Relaxed structures: amorphous Hf52Y24Ta13Ti11 oxide

A learned potential made each cell by melting and quenching, and DFT then relaxed it at 0 K.

A cell of the glass, with its volume free (Hf18O66Ta4Ti4Y8), relaxed in r2SCAN+rVV10:
100
Lattice="10.8463 0 0 0 10.8463 0 0 0 10.8463" pbc="T T T"
O 1.022 4.81 0.093
O 2.853 6.853 0.105
O 5.815 5.875 0.238
O 2.836 9.764 0.621
O 9.502 4.224 0.678
Hf 4.622 7.366 1.028
O 6.867 2.642 1.064
O 0.409 7.499 1.11
O 0.926 2.156 1.182
Ta 2.02 0.588 1.318
Hf 5.214 3.986 1.294
O 5.369 10.618 1.43
Y 9.245 0.112 1.559
Ti 7.946 7.649 1.771
O 0.514 10.37 1.892
Hf 8.366 3.645 2.232
O 4.247 5.608 2.238
Y 1.941 5.994 2.218
O 8.873 6.172 2.233
O 6.19 7.58 2.38
O 4.247 2.813 2.502
O 3.273 8.069 2.536
O 8.856 8.982 2.484
O 6.666 4.587 2.717
O 8.734 1.767 2.841
O 2.803 0.828 2.958
O 1.916 4.034 3.112
Y 5.293 0.938 3.245
Y 0.169 8.84 3.56
O 0.464 6.579 3.723
O 9.489 4.04 3.857
Hf 5.612 5.961 3.856
Ta 2.625 2.666 4.118
Hf 9.486 5.996 4.297
Ti 3.569 8.597 4.274
O 4.926 9.847 4.308
O 7.407 6.546 4.675
O 3.868 6.792 4.675
O 9.893 10.607 4.735
O 1.966 9.231 4.811
O 4.261 1.95 4.926
O 6.642 0.963 5.007
O 1.132 1.826 4.982
Y 9.622 2.031 4.956
O 5.283 4.474 5.079
O 9.721 7.885 5.203
O 2.552 3.707 5.786
Hf 5.879 2.713 6.018
O 7.367 9.055 6.028
O 7.855 3.012 6.073
Hf 5.802 10.355 6.203
O 9.155 5.625 6.291
Hf 9.394 9.534 6.31
Y 3.744 5.396 6.472
Ta 7.379 6.965 6.621
O 5.483 7.095 6.573
O 4.067 9.274 6.622
O 10.406 3.37 6.724
Y 2.027 10.046 7.004
Hf 1.355 2.643 7.104
O 0.26 8.896 7.178
O 0.125 0.727 7.258
O 5.359 1.238 7.314
O 7.084 5.239 7.447
O 1.825 5.994 7.407
Y 10.696 6.787 7.377
O 2.694 1.209 7.729
O 5.002 3.743 7.659
Hf 8.7 3.949 7.701
O 8.695 7.805 7.822
O 6.085 9.678 8.225
O 8.872 10.22 8.234
Hf 4.653 8.196 8.292
O 8.622 1.889 8.434
O 2.49 3.711 8.55
O 4.098 6.165 8.65
Hf 4.085 2.241 8.796
O 6.508 7.213 8.845
Ta 10.119 0.697 8.943
O 2.736 8.818 8.866
O 9.73 5.236 9.01
O 0.397 2.398 9.164
Hf 5.889 5.159 9.154
Hf 2.243 5.578 9.327
Hf 7.635 8.927 9.297
O 7.305 3.716 9.435
O 0.606 7.018 9.492
O 5.532 1.097 9.844
O 0.282 10.259 10.017
Hf 7.399 1.803 10.117
O 4.561 3.779 10.237
O 5.088 8.729 10.397
Hf 1.453 8.606 10.501
O 7.847 10.522 10.644
O 3.189 1.192 10.663
O 9.473 1.672 10.793
Ti 0.073 3.131 10.804
Hf 10.057 6.142 10.815
O 8.5 7.61 10.806
Ti 4.589 10.57 10.773

A cell of the glass, with its volume free (Hf17O64Ta4Ti4Y8), relaxed in r2SCAN+rVV10:
97
Lattice="10.7679 0 0 0 10.7679 0 0 0 10.7679" pbc="T T T"
Hf 1.723 2.537 0.016
O 7.087 1.705 0.234
O 7.153 7.697 0.35
Y 9.275 8.21 0.363
O 5.605 10.272 0.402
O 2.635 5.225 0.451
Hf 1.163 10.139 0.477
O 5.405 5.198 0.691
O 4.336 7.626 0.674
O 3.674 2.777 0.768
Y 7.005 3.719 1.025
Hf 10.269 4.53 1.001
O 0.111 6.494 0.955
Y 9.089 1.035 1.275
O 1.907 8.412 1.266
O 1.885 1.011 1.534
Ta 5.99 6.864 1.485
Y 4.204 0.84 1.595
O 8.979 3.181 1.729
O 10.365 9.96 1.662
O 0.933 3.307 1.801
Hf 3.721 4.497 1.959
O 7.385 5.81 2.47
O 9.412 7.973 2.774
O 8.057 10.531 2.82
O 5.669 3.473 2.879
O 4.819 5.959 3.041
Y 1.011 7.284 3.036
O 5.997 8.214 2.985
O 2.274 5.496 3.192
O 5.521 0.575 3.256
Hf 1.453 1.831 3.346
O 10.315 1.091 3.467
O 3.12 3.124 3.527
O 3.04 0.404 3.61
Hf 9.697 9.821 3.789
O 3.223 8.289 3.863
O 10.306 5.902 4.041
Hf 6.576 9.884 3.96
Hf 8.429 6.759 4.07
Ti 6.421 4.659 4.158
O 0.819 9.197 4.19
Ti 4.656 7.268 4.425
O 8.175 4.576 4.464
O 0.511 3.304 4.715
Y 4.61 1.911 4.762
Ti 2.463 9.745 4.831
Hf 2.356 4.546 4.982
O 6.383 6.343 5.011
O 8.182 8.686 4.959
O 1.366 0.855 5.308
O 5.368 8.892 5.442
Ti 10.272 1.549 5.519
O 3.849 5.933 5.484
O 9.483 0.015 5.675
O 6.53 0.769 5.711
O 5.92 3.548 5.691
Hf 9.911 4.617 5.67
O 8.759 2.716 5.984
O 8.962 6.48 6.134
O 3.069 3.027 6.156
O 3.751 0.314 6.282
O 1.075 5.261 6.336
O 2.414 8.681 6.34
Hf 5.473 10.236 6.925
Ta 7.195 2.293 7.064
Hf 2.162 1.412 7.189
Y 5.189 5.3 7.199
Ta 8.39 8.024 7.229
O 0.158 1.862 7.255
O 10.162 8.809 7.279
O 7.479 9.647 7.616
O 9.859 4.559 7.749
O 6.89 6.661 7.773
Hf 1.304 8.458 7.94
O 5.784 1.236 8.103
O 6.929 3.926 8.074
O 1.52 10.494 8.135
O 3.316 5.209 8.215
Hf 1.446 4.655 8.268
O 8.261 1.455 8.368
Y 10.053 0.116 8.488
Hf 8.347 5.38 8.68
O 2.226 2.677 8.806
O 5.33 9.425 8.76
O 0.993 6.541 8.882
O 8.966 7.317 8.949
O 2.903 8.195 9.283
Hf 6.863 0.262 9.671
O 0.289 8.975 9.853
O 0.444 4.028 10.106
Ta 4.298 9.111 10.277
O 8.589 10.258 10.267
O 0.195 1.1 10.403
O 8.536 4.953 10.593
O 3.135 10.559 10.584
Hf 1.914 6.914 10.656

A cell of the glass, with its volume free (Hf18O68Ta5Ti3Y9), relaxed in r2SCAN+rVV10:
103
Lattice="10.884 0 0 0 10.884 0 0 0 10.884" pbc="T T T"
O 8.055 0.512 0.31
O 2.575 2.736 0.57
Hf 5.104 5.631 0.576
O 4.128 7.933 0.619
O 5.167 3.622 0.653
Hf 5.128 9.948 0.749
O 4.703 1.029 0.782
O 7.161 5.849 0.813
Hf 10.16 10.628 0.883
Y 8.181 7.966 1.114
O 7.645 2.767 1.24
Y 0.52 6.465 1.344
Ti 8.186 4.476 1.408
Y 0.501 2.775 1.618
O 10.626 8.595 1.562
O 1.112 0.355 1.811
O 9.975 4.617 2.001
O 9.733 1.467 2.228
Hf 4.302 2.448 2.239
O 3.65 9.814 2.194
O 6.35 10.302 2.293
Hf 7.788 0.987 2.391
O 5.036 6.167 2.479
O 8.919 9.952 2.488
O 2.281 6.185 2.602
Hf 3.537 7.737 2.559
O 6.033 2.02 3.205
O 3.615 3.912 3.244
O 7.262 7.517 3.176
O 1.757 8.628 3.246
Ta 2.166 10.605 3.166
O 7.942 4.858 3.322
O 10.261 6.771 3.405
O 3.184 1.243 3.52
O 0.731 3.953 3.602
Hf 10.47 8.781 3.632
Ta 9.894 4.956 4.026
Hf 6.337 6.019 4.119
O 4.704 8.213 4.158
Hf 2.419 5.012 4.337
Y 6.781 9.375 4.273
O 0.714 10.436 4.549
O 7.998 0.749 4.607
O 8.888 9.015 4.917
O 4.42 5.765 5.009
Hf 6.15 1.789 5.225
O 9.461 3.485 5.229
O 6.359 3.985 5.356
O 5.543 10.776 5.441
O 0.34 5.374 5.561
O 2.389 6.82 5.603
O 8.608 6.038 5.671
O 0.084 8.033 5.747
O 6.26 7.309 5.916
Ta 4.121 7.653 5.933
O 3.077 9.364 5.869
O 2.553 3.804 5.955
Ta 8.816 0.678 6.466
Hf 1.164 9.712 6.475
O 10.692 1.118 6.613
Hf 8.058 4.242 6.551
Hf 9.029 8.017 6.615
O 4.809 2.001 6.684
O 7.638 2.119 6.708
Y 0.567 3.358 6.655
Y 4.489 4.15 6.85
Ti 0.98 6.588 6.866
O 7.839 10.039 6.95
Y 4.253 10.822 7.246
O 4.177 6.297 7.517
O 4.862 8.583 7.654
O 10.328 9.586 7.724
O 2.028 0.129 7.761
O 6.658 5.143 7.757
O 9.532 3.997 7.936
O 1.673 8.119 7.888
Ta 6.129 6.933 8.023
O 10.204 6.884 7.994
O 1.258 5.26 8.171
O 7.742 7.886 8.289
O 9.051 0.949 8.562
Hf 0.333 0.812 8.807
O 1.156 2.657 8.751
O 3.836 3.237 8.924
Y 7.499 10.079 9.241
O 6.807 2.51 9.279
O 5.258 0.075 9.373
Hf 10.316 5.211 9.372
Y 3.223 7.298 9.411
Hf 10.807 8.381 9.502
O 5.508 6.674 9.743
Hf 5.073 2.123 9.987
Ti 2.31 3.77 9.997
O 0.679 10.202 10.126
Hf 8.527 2.247 10.192
O 9.211 9.314 10.385
O 8.98 4.172 10.528
O 3.293 5.352 10.46
O 1.383 7.445 10.468
O 10.497 1.604 10.638
O 9.75 6.758 10.584
O 0.728 4.543 10.815
O 6.612 8.906 10.838

A cell of the glass, with its volume free (Hf18O66Ta4Ti4Y8), relaxed in r2SCAN+rVV10:
100
Lattice="10.8453 0 0 0 10.8453 0 0 0 10.8453" pbc="T T T"
O 6.73 10.265 0.029
Hf 8.635 9.501 0.149
Ta 4.708 2.81 0.401
O 2.449 6.75 0.355
Hf 10.116 4.216 0.508
O 10.457 8.421 0.554
O 0.272 2.448 0.724
O 3.529 4.208 0.985
O 4.4 1.051 1.347
O 5.044 7.997 1.261
Ta 4.962 10.078 1.285
O 8.672 5.403 1.392
O 8.731 2.897 1.531
Hf 4.031 6.149 1.543
Ta 9.808 1.191 1.588
Hf 0.641 6.929 1.686
O 6.216 5.618 1.791
O 0.503 0.207 1.906
O 8.698 10.37 1.944
O 5.651 2.979 2.21
O 0.436 4.963 2.185
O 3.495 9.654 2.441
O 6.299 9.899 2.591
Hf 7.472 4.212 2.734
O 2.385 7.154 2.723
Y 2.168 0.417 3.108
Y 6.427 7.497 3.274
O 9.187 1.312 3.527
O 3.041 2.365 3.496
O 10.494 7.056 3.543
O 4.528 6.274 3.585
Hf 7.808 10.635 3.832
Hf 5.036 2.187 4.049
O 7.544 5.791 4.041
Ti 3.092 8.324 3.975
O 8.179 8.712 4.102
O 9.395 3.904 4.179
Hf 0.193 5.12 4.262
O 6.765 3.197 4.412
O 1.827 9.468 4.441
O 2.133 4.601 4.521
O 4.868 8.807 4.649
O 6.052 0.53 4.677
O 0.783 1.273 4.922
O 3.507 0.644 5.174
Hf 9.761 2.255 5.326
Hf 3.825 5.447 5.296
Hf 9.518 7.73 5.318
Hf 2.21 2.704 5.397
O 2.763 7.173 5.497
O 4.227 3.309 5.622
O 8.62 0.524 5.783
Ti 4.678 10.288 5.819
Y 7.282 4.625 5.945
O 10.787 6.226 5.93
O 0.396 3.573 5.977
O 10.477 9.281 6.209
O 5.523 5.841 6.311
Y 1.501 10.497 6.483
O 8.368 6.464 6.557
O 8.107 8.867 6.673
O 3.403 9.387 6.807
O 8.789 3.232 6.99
O 2.387 1.826 7.337
O 3.182 5.331 7.317
Ta 9.144 10.399 7.356
O 5.118 0.446 7.481
Hf 2.601 7.534 7.479
O 5.977 3.525 7.724
Y 10.308 4.879 7.718
O 10.663 0.649 7.772
Ti 7.99 7.569 8.043
Hf 4.184 2.19 8.206
Hf 5.021 5.359 8.263
O 7.738 0.461 8.418
O 1.35 8.934 8.379
O 1.203 6.372 8.457
O 6.481 8.917 8.536
O 4.21 7.329 8.56
O 9.466 6.716 8.729
O 6.819 6.259 8.75
Y 7.569 2.668 8.961
O 9.297 9.134 8.991
Ti 6.032 10.654 9.048
O 0.522 3.677 9.315
O 4.079 3.901 9.343
Hf 0.104 7.773 9.495
Y 0.941 1.58 9.606
O 5.579 1.597 9.698
O 8.744 4.348 9.78
Y 2.196 4.996 9.892
O 3.081 1.856 10.004
Hf 5.475 7.954 10.032
O 4.487 9.766 10.17
O 5.089 5.999 10.465
O 9.518 0.54 10.602
O 6.377 3.688 10.706
O 0.142 5.981 10.74
Hf 7.269 5.588 10.797
O 7.498 7.696 10.812

A cell of the glass, with its volume free (Hf17O65Ta5Ti4Y7), relaxed in r2SCAN+rVV10:
98
Lattice="10.5137 0 0 0 10.5137 0 0 0 10.5137" pbc="T T T"
O 8.115 6.973 0.003
Y 4.708 5.08 0.154
O 4.241 8.592 0.192
O 6.8 4.261 0.368
O 3.868 3.106 0.452
O 1.064 6.544 0.594
O 6.899 9.506 0.607
O 0.734 1.752 0.747
Y 7.633 2.206 0.939
Hf 0.087 10.303 0.965
O 3.173 0.857 1.098
Ta 0.147 3.581 1.161
Hf 9.744 7.279 1.307
O 5.876 6.735 1.441
O 9.409 5.191 1.452
O 1.78 9.091 1.53
Ti 4.436 2.076 1.909
Hf 3.781 9.64 1.943
O 9.33 9.192 1.963
O 3.552 6.197 2.101
O 6.048 2.825 2.33
O 5.315 0.448 2.354
O 1.397 4.217 2.412
O 9.357 2.948 2.451
Y 7.248 9.375 2.886
O 7.812 0.978 2.988
O 0.361 0.528 3.082
O 8.238 7.073 3.085
O 4.999 8.499 3.09
Hf 8.236 4.871 3.172
O 0.3 7.146 3.199
Hf 1.971 5.932 3.319
O 6.324 5.126 3.375
Ta 5.025 6.432 3.422
O 4.013 2.307 3.699
O 2.944 10.161 3.763
Hf 9.423 1.539 4.121
Y 0.909 9.152 4.138
Hf 6.138 1.853 4.184
O 7.791 3.142 4.373
O 3.812 5.233 4.428
O 2.676 7.648 4.538
Hf 2.352 1.48 4.637
O 8.892 9.369 4.588
O 0.564 2.696 4.684
O 6.221 10.4 4.783
O 8.965 5.471 4.929
Ti 9.109 7.367 4.859
O 5.527 7.338 5.039
O 1.277 5.419 5.188
Hf 4.372 9.158 5.223
O 1.154 0.284 5.827
O 3.768 0.595 5.919
O 0.114 7.73 5.927
O 8.636 1.238 5.966
O 2.697 3.001 6.032
Ti 0.991 3.857 6.099
O 5.695 2.591 6.227
O 6.058 5.171 6.2
O 7.96 7.796 6.293
Hf 7.607 9.884 6.309
Y 7.872 4.065 6.396
Hf 4.226 4.448 6.422
Hf 2.097 6.98 6.493
O 2.908 8.841 6.78
O 5.662 8.985 6.791
O 4.001 6.399 6.973
O 9.995 3.619 7.068
Hf 6.096 6.984 7.143
Hf 2.465 0.195 7.43
O 1.961 4.972 7.515
O 6.764 0.6 7.747
O 7.875 5.914 7.888
O 8.978 9.974 7.968
Y 9.593 1.715 8.173
Ta 5.69 2.199 8.24
O 1.237 1.698 8.3
Y 9.399 7.735 8.286
O 7.456 3.188 8.391
O 4.722 3.876 8.387
O 1.266 7.427 8.371
O 3.914 1.331 8.558
O 7.088 8.574 8.791
O 10.06 5.709 9.187
O 5.653 6.519 9.187
Ta 1.42 5.511 9.289
Ti 7.456 10.315 9.392
O 2.064 10.121 9.459
Hf 8.171 4.949 9.648
O 3.085 6.323 9.744
O 6.264 1.339 9.97
Hf 2.475 1.856 9.985
O 1.528 3.813 10.138
O 9.326 3.284 10.181
Hf 2.152 8.197 10.171
O 8.941 0.603 10.298
O 10.429 8.621 10.266
Ta 6.172 7.826 10.477

A cell of the glass, with its volume free (Hf18O68Ta5Ti3Y9), relaxed in r2SCAN+rVV10:
103
Lattice="10.9897 0 0 0 10.9897 0 0 0 10.9897" pbc="T T T"
O 8.601 7.485 0.137
O 8.85 2.806 0.181
O 6.959 5.534 0.246
Y 3.717 2.536 0.35
O 4.137 4.953 0.499
O 0.248 8.887 0.694
O 5.956 2.906 0.824
Ta 1.219 10.634 0.803
Y 0.025 2.633 0.893
O 6.155 8.044 1.007
Hf 7.49 1.755 1.275
O 1.975 3.597 1.256
Hf 4.068 8.527 1.39
O 4.136 1.021 1.707
O 8.641 9.487 1.659
Hf 6.075 4.683 1.805
O 1 6.247 1.814
O 2.457 9.642 1.761
O 0.857 0.802 2.218
Hf 2.843 5.147 2.249
Ti 7.757 7.638 2.166
O 6.839 0.304 2.613
O 10.405 4.006 2.592
O 9.328 6.685 2.611
O 3.767 6.939 2.597
O 9.099 1.378 2.719
O 7.525 3.639 2.856
O 4.476 4.231 3.034
O 6.622 6.369 2.967
O 4.865 9.441 2.976
Ta 10.807 5.8 3.26
Hf 4.827 0.423 3.372
Ta 8.466 10.405 3.373
O 7.545 8.677 3.728
Hf 9.168 3.036 3.881
O 10.281 10.179 3.874
O 1.752 4.904 4.001
Hf 0.882 0.309 4.301
O 2.95 0.498 4.396
O 5.833 1.931 4.381
Y 5.44 7.836 4.394
O 0.202 2.151 4.644
O 0.359 7.003 4.648
Y 5.352 3.958 5.049
O 9.835 4.822 5.047
O 7.953 10.876 5.229
O 3.506 8.644 5.349
Hf 1.432 3.553 5.565
O 4.661 6.023 5.573
O 5.319 10.78 5.559
O 8.247 2.619 5.66
Y 2.55 6.794 5.783
Ti 6.622 1.076 5.912
O 3.352 3.455 6.045
O 1.258 10.343 6.074
Hf 3.371 10.417 6.186
O 6.959 5.005 6.377
Hf 10.492 6.61 6.43
O 6.322 7.939 6.442
O 1.14 5.2 6.7
O 9.535 8.337 6.658
Ti 8.416 4.062 6.814
O 5.676 2.53 6.857
O 1.007 7.737 7.132
Y 7.704 9.412 7.129
O 0.871 2.782 7.307
Hf 5.646 6.375 7.422
O 3.027 1.199 7.485
O 7.066 0.486 7.72
O 9.788 5.138 7.8
O 3.568 6.972 7.831
Hf 10.985 9.412 7.783
O 10.72 0.497 7.863
Ta 4.144 2.801 7.892
O 4.345 9.825 7.924
O 4.813 4.626 8.325
O 8.176 3.207 8.371
Hf 1.334 1.224 8.66
Hf 0.592 4.333 8.657
O 7.355 6.282 8.72
O 9.174 9.954 8.812
O 1.692 9.958 8.935
Hf 3.276 8.657 9.095
Y 9.002 1.256 9.182
O 2.648 3.584 9.16
O 1.593 5.953 9.293
O 6.909 8.981 9.292
O 4.75 1.878 9.429
O 10.657 8.064 9.441
Y 5.714 10.882 9.508
O 0.04 2.59 9.624
Hf 3.529 5.581 9.649
O 5.019 7.025 9.629
Y 8.549 4.711 9.988
Ta 6.819 7.376 10.25
O 10.619 5.116 10.505
O 4.266 9.569 10.573
O 7.492 0.488 10.708
O 2.02 1.013 10.672
Hf 9.47 9.352 10.726
Hf 0.622 6.93 10.813
O 2.693 7.436 10.825
O 10.43 0.225 10.931
